Relaxed structures from a DFT study of Zr(NEtMe)4 adsorbed on bare TiN(100)

They can include metastable forms and reference structures, such as a clean host or a free molecule. Learned potentials proposed many of the starting structures, and made any amorphous part.

A slab (C12H32N84Ti80Zr), relaxed in r2SCAN+rVV10 with the first 80 atoms held:
209
Lattice="13.3585 0 0 0 13.3585 0 0 0 30" pbc="T T F"
N 0 0 5
N 6.679 0 5
Ti 4.676 0.668 5
Ti 11.355 0.668 5
N 2.672 1.336 5
N 9.351 1.336 5
Ti 0.668 2.004 5
Ti 7.347 2.004 5
N 5.343 2.672 5
N 12.023 2.672 5
Ti 3.34 3.34 5
Ti 10.019 3.34 5
N 1.336 4.008 5
N 8.015 4.008 5
Ti 6.011 4.676 5
Ti 12.691 4.676 5
N 4.008 5.343 5
N 10.687 5.343 5
Ti 2.004 6.011 5
Ti 8.683 6.011 5
N 0 6.679 5
N 6.679 6.679 5
Ti 4.676 7.347 5
Ti 11.355 7.347 5
N 2.672 8.015 5
N 9.351 8.015 5
Ti 0.668 8.683 5
Ti 7.347 8.683 5
N 5.343 9.351 5
N 12.023 9.351 5
Ti 3.34 10.019 5
Ti 10.019 10.019 5
N 1.336 10.687 5
N 8.015 10.687 5
Ti 6.011 11.355 5
Ti 12.691 11.355 5
N 4.008 12.023 5
N 10.687 12.023 5
Ti 2.004 12.691 5
Ti 8.683 12.691 5
Ti 0 0 7.112
Ti 6.679 0 7.112
N 4.676 0.668 7.112
N 11.355 0.668 7.112
Ti 2.672 1.336 7.112
Ti 9.351 1.336 7.112
N 0.668 2.004 7.112
N 7.347 2.004 7.112
Ti 5.343 2.672 7.112
Ti 12.023 2.672 7.112
N 3.34 3.34 7.112
N 10.019 3.34 7.112
Ti 1.336 4.008 7.112
Ti 8.015 4.008 7.112
N 6.011 4.676 7.112
N 12.691 4.676 7.112
Ti 4.008 5.343 7.112
Ti 10.687 5.343 7.112
N 2.004 6.011 7.112
N 8.683 6.011 7.112
Ti 0 6.679 7.112
Ti 6.679 6.679 7.112
N 4.676 7.347 7.112
N 11.355 7.347 7.112
Ti 2.672 8.015 7.112
Ti 9.351 8.015 7.112
N 0.668 8.683 7.112
N 7.347 8.683 7.112
Ti 5.343 9.351 7.112
Ti 12.023 9.351 7.112
N 3.34 10.019 7.112
N 10.019 10.019 7.112
Ti 1.336 10.687 7.112
Ti 8.015 10.687 7.112
N 6.011 11.355 7.112
N 12.691 11.355 7.112
Ti 4.008 12.023 7.112
Ti 10.687 12.023 7.112
N 2.004 12.691 7.112
N 8.683 12.691 7.112
N 0 0 9.247
N 6.676 0.001 9.228
Ti 4.652 0.672 9.215
Ti 11.376 0.659 9.223
N 9.352 1.336 9.233
Ti 0.685 1.978 9.248
Ti 7.338 2.006 9.212
N 5.34 2.673 9.229
N 12.026 2.671 9.232
Ti 3.331 3.319 9.235
Ti 10.013 3.345 9.218
N 1.335 4.003 9.24
N 8.013 4.008 9.237
Ti 6.013 4.678 9.22
Ti 12.691 4.669 9.221
N 4.007 5.34 9.241
N 10.688 5.343 9.237
Ti 2.004 6.013 9.216
Ti 8.683 6.012 9.219
N 0.001 6.683 9.239
N 6.679 6.679 9.237
Ti 11.354 7.343 9.218
Ti 4.677 7.351 9.217
N 2.673 8.017 9.232
N 9.354 8.015 9.237
Ti 0.675 8.709 9.234
Ti 7.354 8.679 9.216
N 5.342 9.352 9.234
N 12.026 9.355 9.242
Ti 3.317 10.03 9.219
Ti 10.022 10.02 9.221
N 8.017 10.684 9.236
Ti 6.013 11.353 9.216
Ti 12.723 11.364 9.244
N 3.996 12.026 9.246
N 10.692 12.02 9.23
Ti 8.683 12.688 9.216
N 2.67 1.329 9.264
N 1.339 10.695 9.273
Ti 1.978 12.7 9.385
Ti 6.695 0.007 11.214
Ti 9.344 1.337 11.216
Ti 5.359 2.682 11.221
Ti 12.004 2.7 11.223
Ti 1.332 4.017 11.23
Ti 8.017 4.006 11.23
Ti 4.012 5.346 11.229
Ti 10.685 5.347 11.23
Ti 6.679 6.678 11.231
Ti 13.356 6.676 11.227
Ti 2.679 8.001 11.22
Ti 9.352 8.016 11.231
Ti 5.353 9.338 11.219
Ti 12.02 9.345 11.227
Ti 8.008 10.686 11.228
Ti 4.058 12.004 11.232
Ti 10.656 12.006 11.224
Ti 13.271 0.024 11.348
N 4.697 0.666 11.318
N 11.307 0.681 11.315
N 3.363 10.006 11.334
Ti 2.713 1.346 11.389
N 0.654 2.028 11.377
N 7.346 2.005 11.387
N 10.013 3.343 11.391
N 3.352 3.354 11.374
N 6.015 4.678 11.389
N 12.689 4.681 11.394
N 2.006 6.011 11.388
N 8.683 6.013 11.388
N 4.68 7.345 11.392
N 11.354 7.347 11.39
N 0.665 8.669 11.372
N 7.349 8.679 11.387
N 10.015 10.013 11.391
Ti 1.37 10.661 11.424
N 12.671 11.34 11.372
N 6.013 11.352 11.394
N 8.678 12.69 11.389
N 1.998 12.706 11.551
H 4.899 2.212 13.485
H 12.789 2.238 13.54
H 10.951 12.599 13.499
H 5.273 13.011 13.501
H 1.632 7.907 13.603
N 12.862 0.141 13.661
N 2.999 1.298 13.731
H 11.229 1.45 13.741
N 1.698 10.699 13.712
H 3.635 9.781 13.804
H 12.284 11.464 13.827
Zr 1.597 12.926 13.827
H 1.168 2.34 13.938
H 2.582 3.374 13.852
H 3.65 11.518 13.902
H 13.239 9.697 13.954
C 11.908 12.461 14.045
C 12.277 1.429 14.076
C 4.38 1.518 14.177
C 3.067 10.625 14.213
C 2.207 2.421 14.253
C 5.236 0.286 14.389
C 0.85 9.752 14.46
H 6.261 0.586 14.624
C 1.408 8.339 14.582
H 4.361 2.078 15.123
H 0.662 7.694 15.053
H 11.634 12.514 15.104
H 2.31 8.303 15.194
H 4.864 13.041 15.22
H 2.239 2.477 15.349
H 3.099 10.602 15.309
H 0.664 10.12 15.477
C 12.325 1.731 15.571
H 11.92 2.729 15.752
H 13.348 1.69 15.947
N 1.695 12.971 15.959
H 11.727 1.024 16.147
H 13.223 11.936 16.127
H 3.333 0.855 16.262
C 2.651 0.245 16.849
C 0.665 12.327 16.753
H 4.014 11.925 17.086
H 1.04 11.482 17.348
H 2.12 0.939 17.528
H 0.207 13.037 17.462
C 3.48 12.647 17.709
H 4.219 13.204 18.289
H 2.864 12.089 18.415

A slab (C12H32N84Ti80Zr), relaxed in r2SCAN+rVV10 with the first 80 atoms held:
209
Lattice="13.3585 0 0 0 13.3585 0 0 0 30" pbc="T T F"
N 0 0 5
N 6.679 0 5
Ti 4.676 0.668 5
Ti 11.355 0.668 5
N 2.672 1.336 5
N 9.351 1.336 5
Ti 0.668 2.004 5
Ti 7.347 2.004 5
N 5.343 2.672 5
N 12.023 2.672 5
Ti 3.34 3.34 5
Ti 10.019 3.34 5
N 1.336 4.008 5
N 8.015 4.008 5
Ti 6.011 4.676 5
Ti 12.691 4.676 5
N 4.008 5.343 5
N 10.687 5.343 5
Ti 2.004 6.011 5
Ti 8.683 6.011 5
N 0 6.679 5
N 6.679 6.679 5
Ti 4.676 7.347 5
Ti 11.355 7.347 5
N 2.672 8.015 5
N 9.351 8.015 5
Ti 0.668 8.683 5
Ti 7.347 8.683 5
N 5.343 9.351 5
N 12.023 9.351 5
Ti 3.34 10.019 5
Ti 10.019 10.019 5
N 1.336 10.687 5
N 8.015 10.687 5
Ti 6.011 11.355 5
Ti 12.691 11.355 5
N 4.008 12.023 5
N 10.687 12.023 5
Ti 2.004 12.691 5
Ti 8.683 12.691 5
Ti 0 0 7.112
Ti 6.679 0 7.112
N 4.676 0.668 7.112
N 11.355 0.668 7.112
Ti 2.672 1.336 7.112
Ti 9.351 1.336 7.112
N 0.668 2.004 7.112
N 7.347 2.004 7.112
Ti 5.343 2.672 7.112
Ti 12.023 2.672 7.112
N 3.34 3.34 7.112
N 10.019 3.34 7.112
Ti 1.336 4.008 7.112
Ti 8.015 4.008 7.112
N 6.011 4.676 7.112
N 12.691 4.676 7.112
Ti 4.008 5.343 7.112
Ti 10.687 5.343 7.112
N 2.004 6.011 7.112
N 8.683 6.011 7.112
Ti 0 6.679 7.112
Ti 6.679 6.679 7.112
N 4.676 7.347 7.112
N 11.355 7.347 7.112
Ti 2.672 8.015 7.112
Ti 9.351 8.015 7.112
N 0.668 8.683 7.112
N 7.347 8.683 7.112
Ti 5.343 9.351 7.112
Ti 12.023 9.351 7.112
N 3.34 10.019 7.112
N 10.019 10.019 7.112
Ti 1.336 10.687 7.112
Ti 8.015 10.687 7.112
N 6.011 11.355 7.112
N 12.691 11.355 7.112
Ti 4.008 12.023 7.112
Ti 10.687 12.023 7.112
N 2.004 12.691 7.112
N 8.683 12.691 7.112
N 0.002 0.003 9.236
Ti 4.672 0.661 9.217
Ti 11.358 0.677 9.211
N 2.672 1.335 9.236
N 9.352 1.34 9.229
Ti 0.672 2.004 9.218
Ti 7.345 2 9.214
N 5.344 2.673 9.234
N 12.023 2.675 9.231
Ti 3.342 3.337 9.216
Ti 10.021 3.365 9.215
N 1.331 4.01 9.239
N 8.015 4.02 9.248
Ti 6.021 4.697 9.22
Ti 12.665 4.684 9.238
N 4.008 5.343 9.232
Ti 2.005 6.009 9.216
N 13.353 6.679 9.244
Ti 4.698 7.343 9.229
Ti 11.328 7.326 9.246
N 2.674 8.014 9.239
Ti 0.661 8.684 9.217
N 5.349 9.349 9.239
N 12.022 9.346 9.229
Ti 3.338 10.02 9.219
Ti 10.014 9.995 9.229
N 1.337 10.686 9.235
N 8.014 10.681 9.236
Ti 6.013 11.35 9.224
Ti 12.697 11.36 9.216
N 4.008 12.02 9.238
N 10.687 12.022 9.231
Ti 2.005 12.691 9.219
Ti 8.681 12.69 9.212
N 6.677 13.355 9.236
N 10.677 5.344 9.276
N 6.687 6.678 9.262
N 9.354 8.015 9.255
Ti 7.362 8.653 9.253
Ti 8.691 6.04 9.383
Ti 0 -0.001 11.228
Ti 6.68 0.006 11.228
Ti 2.671 1.337 11.23
Ti 9.355 1.322 11.213
Ti 5.33 2.661 11.218
Ti 12.036 2.657 11.22
Ti 1.337 4.007 11.227
Ti 7.991 3.957 11.236
Ti 3.992 5.329 11.223
Ti 0.007 6.681 11.23
Ti 2.668 8.014 11.226
Ti 5.337 9.36 11.231
Ti 12.054 9.376 11.22
Ti 1.343 10.688 11.227
Ti 8.007 10.714 11.226
Ti 4.009 12.023 11.231
Ti 10.688 12.036 11.213
N 10.014 3.309 11.311
N 5.998 4.655 11.332
N 10.038 10.07 11.326
N 4.672 0.666 11.387
N 11.358 0.67 11.388
N 0.67 2.001 11.386
N 7.346 2.001 11.398
N 3.337 3.334 11.39
N 12.702 4.668 11.384
Ti 10.688 5.28 11.422
N 2.001 6.009 11.389
Ti 6.631 6.667 11.389
N 4.651 7.346 11.357
N 11.38 7.355 11.372
Ti 9.397 8.083 11.377
N 0.673 8.685 11.391
N 7.339 8.711 11.384
N 3.34 10.019 11.391
N 6.008 11.359 11.394
N 12.698 11.365 11.38
N 2.006 12.691 11.388
N 8.685 12.694 11.387
N 8.671 6.023 11.537
H 11.767 10.163 13.441
H 12.711 3.4 13.62
H 11.489 7.595 13.633
H 9.893 2.832 13.694
N 10.357 4.929 13.69
H 4.624 5.474 13.714
N 6.477 6.517 13.683
N 9.569 8.394 13.686
H 6.332 8.606 13.684
H 7.867 9.621 13.743
H 8.503 3.88 13.786
H 6.06 4.446 13.813
Zr 8.719 6.442 13.828
H 4.805 7.764 13.82
H 9.394 10.503 13.796
C 9.562 3.786 14.121
C 5.649 5.404 14.133
H 12.206 5.796 14.145
C 8.881 9.598 14.144
C 5.845 7.762 14.179
C 10.935 8.289 14.265
C 11.735 9.582 14.37
C 11.562 5.005 14.537
C 12.377 3.719 14.612
H 12.763 9.341 14.647
H 11.824 2.9 15.075
H 11.332 10.255 15.129
H 9.54 3.697 15.213
H 13.275 3.889 15.211
H 5.528 5.386 15.221
H 8.806 9.658 15.237
H 10.896 7.852 15.27
H 11.271 5.297 15.557
C 5.843 8.013 15.684
H 7.55 4.686 15.803
H 5.349 8.968 15.879
N 8.728 6.438 15.963
H 6.855 8.055 16.083
H 5.292 7.247 16.23
C 7.987 5.342 16.562
H 9.457 8.301 16.566
C 9.163 7.347 17.008
H 8.604 4.697 17.205
H 7.152 5.711 17.181
H 11.226 6.713 17.281
H 8.312 7.575 17.674
C 10.319 6.843 17.875
H 10.085 5.886 18.343
H 10.536 7.557 18.674

The free adsorbate (C12H32N4Zr), relaxed in r2SCAN+rVV10:
49
C12H32N4Zr
Zr -0.127 0.047 0.131
C 0.085 -3.126 -2.623
C -0.585 -2.76 -1.3
N 0.214 -1.896 -0.451
C 1.356 -2.564 0.143
H 0.298 -2.226 -3.202
H 1.025 -3.658 -2.464
H -0.564 -3.772 -3.218
H -0.834 -3.687 -0.757
H -1.531 -2.251 -1.509
H 1.843 -1.907 0.874
H 1.054 -3.477 0.678
H 2.123 -2.847 -0.591
C 2.02 0.635 3.573
C 0.667 1.071 3.013
N 0.01 0.067 2.197
C -0.542 -1.028 2.97
H 2.704 0.394 2.756
H 1.927 -0.246 4.21
H 2.467 1.431 4.172
H 0.007 1.366 3.846
H 0.818 1.972 2.409
H 0.22 -1.573 3.545
H -1.016 -1.76 2.309
H -1.305 -0.68 3.683
C 2.953 0.075 -1.721
C 2.374 1.457 -1.489
N 1.18 1.417 -0.677
C 0.681 2.742 -0.363
H 2.219 -0.582 -2.192
H 3.251 -0.382 -0.774
H 3.833 0.128 -2.363
H 3.131 2.095 -1.004
H 2.156 1.937 -2.458
H -0.238 2.684 0.242
H 0.422 3.316 -1.266
H 1.405 3.335 0.215
C -3.135 2.549 -1.344
C -2.381 1.26 -1.667
N -2.044 0.447 -0.512
C -3.196 -0.084 0.187
H -3.296 3.134 -2.251
H -2.568 3.159 -0.638
H -4.112 2.344 -0.905
H -1.452 1.513 -2.19
H -2.982 0.666 -2.376
H -2.877 -0.78 0.969
H -3.858 -0.639 -0.495
H -3.801 0.689 0.679

A slab (C12H32N84Ti80Zr), relaxed in rev-vdW-DF2 with the first 80 atoms held:
209
Lattice="13.3772 0 0 0 13.3772 0 0 0 30.042" pbc="T T F"
N 0 0 5.007
N 6.688 0 5.007
Ti 4.683 0.669 5.007
Ti 11.371 0.669 5.007
N 2.676 1.338 5.007
N 9.364 1.338 5.007
Ti 0.669 2.007 5.007
Ti 7.357 2.007 5.007
N 5.351 2.676 5.007
N 12.04 2.676 5.007
Ti 3.345 3.345 5.007
Ti 10.033 3.345 5.007
N 1.338 4.014 5.007
N 8.026 4.014 5.007
Ti 6.019 4.683 5.007
Ti 12.709 4.683 5.007
N 4.014 5.351 5.007
N 10.702 5.351 5.007
Ti 2.007 6.019 5.007
Ti 8.695 6.019 5.007
N 0 6.688 5.007
N 6.688 6.688 5.007
Ti 4.683 7.357 5.007
Ti 11.371 7.357 5.007
N 2.676 8.026 5.007
N 9.364 8.026 5.007
Ti 0.669 8.695 5.007
Ti 7.357 8.695 5.007
N 5.351 9.364 5.007
N 12.04 9.364 5.007
Ti 3.345 10.033 5.007
Ti 10.033 10.033 5.007
N 1.338 10.702 5.007
N 8.026 10.702 5.007
Ti 6.019 11.371 5.007
Ti 12.709 11.371 5.007
N 4.014 12.04 5.007
N 10.702 12.04 5.007
Ti 2.007 12.709 5.007
Ti 8.695 12.709 5.007
Ti 0 0 7.122
Ti 6.688 0 7.122
N 4.683 0.669 7.122
N 11.371 0.669 7.122
Ti 2.676 1.338 7.122
Ti 9.364 1.338 7.122
N 0.669 2.007 7.122
N 7.357 2.007 7.122
Ti 5.351 2.676 7.122
Ti 12.04 2.676 7.122
N 3.345 3.345 7.122
N 10.033 3.345 7.122
Ti 1.338 4.014 7.122
Ti 8.026 4.014 7.122
N 6.019 4.683 7.122
N 12.709 4.683 7.122
Ti 4.014 5.351 7.122
Ti 10.702 5.351 7.122
N 2.007 6.019 7.122
N 8.695 6.019 7.122
Ti 0 6.688 7.122
Ti 6.688 6.688 7.122
N 4.683 7.357 7.122
N 11.371 7.357 7.122
Ti 2.676 8.026 7.122
Ti 9.364 8.026 7.122
N 0.669 8.695 7.122
N 7.357 8.695 7.122
Ti 5.351 9.364 7.122
Ti 12.04 9.364 7.122
N 3.345 10.033 7.122
N 10.033 10.033 7.122
Ti 1.338 10.702 7.122
Ti 8.026 10.702 7.122
N 6.019 11.371 7.122
N 12.709 11.371 7.122
Ti 4.014 12.04 7.122
Ti 10.702 12.04 7.122
N 2.007 12.709 7.122
N 8.695 12.709 7.122
N 6.685 0.002 9.241
Ti 4.658 0.674 9.228
Ti 11.392 0.66 9.234
N 9.365 1.338 9.245
Ti 7.35 2.009 9.222
N 5.347 2.677 9.242
N 12.043 2.675 9.244
Ti 3.336 3.324 9.244
Ti 10.027 3.349 9.227
Ti 6.021 4.684 9.23
Ti 12.709 4.677 9.23
Ti 2.007 6.021 9.226
Ti 8.696 6.02 9.229
Ti 4.684 7.36 9.226
Ti 11.37 7.354 9.227
N 2.677 8.028 9.245
Ti 0.677 8.721 9.244
Ti 7.364 8.691 9.226
N 5.349 9.365 9.247
Ti 3.321 10.045 9.231
Ti 10.036 10.034 9.23
N 8.028 10.7 9.25
Ti 6.022 11.369 9.226
N 10.707 12.036 9.242
Ti 8.695 12.706 9.225
N 0 0 9.26
N 2.673 1.331 9.276
Ti 0.686 1.979 9.261
N 1.337 4.008 9.253
N 8.025 4.014 9.251
N 4.012 5.348 9.254
N 10.703 5.351 9.251
N 0.001 6.693 9.252
N 6.689 6.688 9.251
N 9.367 8.026 9.252
N 12.043 9.369 9.255
N 1.341 10.71 9.286
Ti 12.742 11.381 9.258
N 4.003 12.043 9.258
Ti 1.981 12.717 9.389
Ti 6.704 0.007 11.228
Ti 9.357 1.339 11.231
Ti 5.367 2.686 11.236
Ti 12.022 2.704 11.236
Ti 1.334 4.023 11.244
Ti 8.028 4.013 11.246
Ti 4.018 5.354 11.243
Ti 10.7 5.354 11.245
Ti 6.689 6.688 11.246
Ti 13.374 6.686 11.241
Ti 2.682 8.012 11.235
Ti 9.366 8.027 11.247
Ti 5.361 9.351 11.233
Ti 12.037 9.359 11.243
Ti 8.02 10.7 11.243
Ti 4.064 12.023 11.246
Ti 10.672 12.023 11.237
N 4.704 0.667 11.338
N 11.324 0.681 11.333
N 3.368 10.02 11.35
Ti 13.29 0.024 11.362
Ti 2.716 1.347 11.4
N 0.654 2.031 11.395
N 7.356 2.008 11.401
N 10.027 3.348 11.404
N 3.357 3.358 11.39
N 6.024 4.684 11.402
N 12.707 4.688 11.407
N 2.008 6.02 11.401
N 8.695 6.021 11.402
N 4.687 7.355 11.405
N 11.37 7.358 11.404
N 0.667 8.683 11.389
N 7.36 8.691 11.4
N 10.03 10.027 11.404
Ti 1.373 10.679 11.438
N 6.022 11.368 11.408
N 12.688 11.356 11.391
N 8.69 12.708 11.401
N 2.002 12.724 11.564
H 4.907 2.224 13.512
H 10.951 12.625 13.527
H 5.302 13.032 13.527
H 12.816 2.25 13.56
H 1.635 7.906 13.613
N 12.875 0.145 13.688
H 11.238 1.466 13.747
N 1.727 10.722 13.739
N 3.001 1.305 13.765
H 3.691 9.831 13.801
H 12.292 11.476 13.84
H 1.174 2.38 13.946
H 2.615 3.399 13.871
H 3.673 11.579 13.913
Zr 1.595 12.951 13.854
H 13.282 9.716 14.018
C 12.289 1.44 14.097
C 11.917 12.479 14.071
C 4.39 1.522 14.21
C 3.106 10.667 14.225
C 2.217 2.446 14.275
C 5.258 0.294 14.423
C 0.894 9.767 14.503
C 1.457 8.349 14.606
H 6.288 0.609 14.657
H 0.729 7.703 15.121
H 11.647 12.522 15.14
H 4.372 2.087 15.164
H 2.394 8.314 15.18
H 3.152 10.635 15.329
H 4.895 13.059 15.261
H 2.239 2.51 15.379
H 0.735 10.132 15.534
C 12.318 1.752 15.595
H 11.909 2.761 15.762
H 13.343 1.714 15.99
N 1.67 12.981 15.997
H 11.704 1.048 16.173
H 13.218 11.922 16.178
H 3.31 0.867 16.293
C 0.641 12.338 16.801
C 2.632 0.244 16.886
H 4.036 11.959 17.115
H 1.027 11.505 17.42
H 0.17 13.063 17.501
H 2.094 0.937 17.575
C 3.48 12.672 17.745
H 4.21 13.247 18.334
H 2.87 12.092 18.452

A slab (C12H32N84Ti80Zr), relaxed in vdW-DF2 with the first 80 atoms held:
209
Lattice="13.6898 0 0 0 13.6898 0 0 0 30.744" pbc="T T F"
N 0 0 5.124
N 6.845 0 5.124
Ti 4.792 0.685 5.124
Ti 11.637 0.685 5.124
N 2.738 1.369 5.124
N 9.583 1.369 5.124
Ti 0.685 2.054 5.124
Ti 7.529 2.054 5.124
N 5.476 2.738 5.124
N 12.321 2.738 5.124
Ti 3.423 3.423 5.124
Ti 10.268 3.423 5.124
N 1.369 4.107 5.124
N 8.214 4.107 5.124
Ti 6.16 4.792 5.124
Ti 13.006 4.792 5.124
N 4.107 5.476 5.124
N 10.952 5.476 5.124
Ti 2.054 6.16 5.124
Ti 8.898 6.16 5.124
N 0 6.845 5.124
N 6.845 6.845 5.124
Ti 4.792 7.529 5.124
Ti 11.637 7.529 5.124
N 2.738 8.214 5.124
N 9.583 8.214 5.124
Ti 0.685 8.898 5.124
Ti 7.529 8.898 5.124
N 5.476 9.583 5.124
N 12.321 9.583 5.124
Ti 3.423 10.268 5.124
Ti 10.268 10.268 5.124
N 1.369 10.952 5.124
N 8.214 10.952 5.124
Ti 6.16 11.637 5.124
Ti 13.006 11.637 5.124
N 4.107 12.321 5.124
N 10.952 12.321 5.124
Ti 2.054 13.006 5.124
Ti 8.898 13.006 5.124
Ti 0 0 7.288
Ti 6.845 0 7.288
N 4.792 0.685 7.288
N 11.637 0.685 7.288
Ti 2.738 1.369 7.288
Ti 9.583 1.369 7.288
N 0.685 2.054 7.288
N 7.529 2.054 7.288
Ti 5.476 2.738 7.288
Ti 12.321 2.738 7.288
N 3.423 3.423 7.288
N 10.268 3.423 7.288
Ti 1.369 4.107 7.288
Ti 8.214 4.107 7.288
N 6.16 4.792 7.288
N 13.006 4.792 7.288
Ti 4.107 5.476 7.288
Ti 10.952 5.476 7.288
N 2.054 6.16 7.288
N 8.898 6.16 7.288
Ti 0 6.845 7.288
Ti 6.845 6.845 7.288
N 4.792 7.529 7.288
N 11.637 7.529 7.288
Ti 2.738 8.214 7.288
Ti 9.583 8.214 7.288
N 0.685 8.898 7.288
N 7.529 8.898 7.288
Ti 5.476 9.583 7.288
Ti 12.321 9.583 7.288
N 3.423 10.268 7.288
N 10.268 10.268 7.288
Ti 1.369 10.952 7.288
Ti 8.214 10.952 7.288
N 6.16 11.637 7.288
N 13.006 11.637 7.288
Ti 4.107 12.321 7.288
Ti 10.952 12.321 7.288
N 2.054 13.006 7.288
N 8.898 13.006 7.288
Ti 7.521 2.057 9.435
Ti 10.258 3.431 9.441
Ti 6.163 4.794 9.447
Ti 13.006 4.785 9.444
Ti 2.054 6.162 9.44
Ti 8.898 6.162 9.447
Ti 4.796 7.533 9.44
Ti 11.635 7.526 9.444
Ti 7.538 8.892 9.442
Ti 10.27 10.268 9.446
Ti 6.164 11.631 9.441
Ti 8.897 13.004 9.436
N 0.002 -0.001 9.495
N 6.84 0.002 9.466
Ti 4.753 0.689 9.454
Ti 11.664 0.675 9.459
N 2.734 1.358 9.51
N 9.584 1.37 9.471
Ti 0.713 2.014 9.493
N 5.472 2.739 9.47
N 12.325 2.738 9.47
Ti 3.412 3.395 9.47
N 1.369 4.101 9.48
N 8.212 4.109 9.477
N 4.106 5.471 9.481
N 10.953 5.477 9.477
N 0.001 6.85 9.479
N 6.845 6.844 9.478
N 2.74 8.215 9.472
N 9.587 8.214 9.479
Ti 0.693 8.932 9.468
N 5.473 9.583 9.474
N 12.325 9.589 9.483
Ti 3.387 10.287 9.457
N 8.215 10.949 9.476
N 1.373 10.963 9.515
Ti 13.054 11.65 9.493
N 4.094 12.324 9.49
N 10.958 12.317 9.47
Ti 2.022 13.014 9.66
Ti 6.869 0.012 11.49
Ti 9.581 1.371 11.496
Ti 5.499 2.755 11.504
Ti 12.3 2.784 11.498
Ti 1.365 4.12 11.509
Ti 8.22 4.105 11.516
Ti 4.111 5.476 11.512
Ti 10.947 5.485 11.515
Ti 6.846 6.842 11.517
Ti 13.685 6.842 11.508
Ti 2.748 8.187 11.499
Ti 9.584 8.217 11.518
Ti 5.483 9.561 11.502
Ti 12.317 9.58 11.511
Ti 8.198 10.949 11.511
Ti 4.178 12.297 11.52
Ti 10.904 12.296 11.5
N 4.818 0.68 11.601
N 11.586 0.701 11.597
N 0.684 8.881 11.645
N 3.449 10.251 11.62
Ti 13.582 0.028 11.658
Ti 2.79 1.372 11.706
N 0.665 2.084 11.655
N 7.53 2.056 11.653
N 3.437 3.436 11.653
N 10.263 3.43 11.657
N 6.166 4.792 11.657
N 13.003 4.799 11.66
N 2.056 6.159 11.656
N 8.899 6.163 11.656
N 4.796 7.523 11.658
N 11.636 7.532 11.658
N 7.53 8.893 11.654
N 10.261 10.263 11.659
Ti 1.423 10.913 11.744
N 6.164 11.633 11.66
N 12.974 11.622 11.656
N 8.892 13.005 11.653
N 2.048 13.018 11.888
H 5.034 2.069 13.92
H 11.229 13.017 13.93
H 5.282 13.192 13.9
H 13.241 2.257 13.975
H 1.442 8.115 14.045
N 13.197 0.144 14.074
N 3.051 1.301 14.149
H 11.634 1.565 14.136
N 1.717 10.938 14.114
H 12.501 11.815 14.214
Zr 1.616 13.221 14.249
H 1.344 2.587 14.292
H 2.884 3.427 14.334
H 3.534 9.771 14.277
H 13.492 10.071 14.306
H 3.77 11.498 14.295
C 12.67 1.486 14.495
C 12.176 12.82 14.462
C 4.474 1.416 14.611
C 3.091 10.705 14.638
C 2.36 2.524 14.672
C 5.256 0.111 14.804
C 0.753 10.043 14.845
C 1.178 8.567 15.002
H 6.293 0.348 15.064
H 0.338 8.001 15.415
H 11.934 12.858 15.528
H 4.49 1.952 15.568
H 4.842 13.198 15.613
H 2.021 8.454 15.686
H 3.11 10.711 15.735
H 2.328 2.541 15.768
H 0.564 10.429 15.853
C 12.687 1.796 16.008
H 12.302 2.808 16.163
H 0.006 1.74 16.416
N 1.693 13.234 16.424
H 12.051 1.112 16.573
H 13.517 12.222 16.616
H 3.347 0.797 16.763
C 0.635 12.602 17.237
C 2.672 0.169 17.337
H 4.062 12.175 17.531
H 1.002 11.756 17.836
H 0.195 13.328 17.94
H 2.142 0.84 18.037
C 3.524 12.874 18.177
H 4.26 13.428 18.767
H 2.915 12.292 18.87
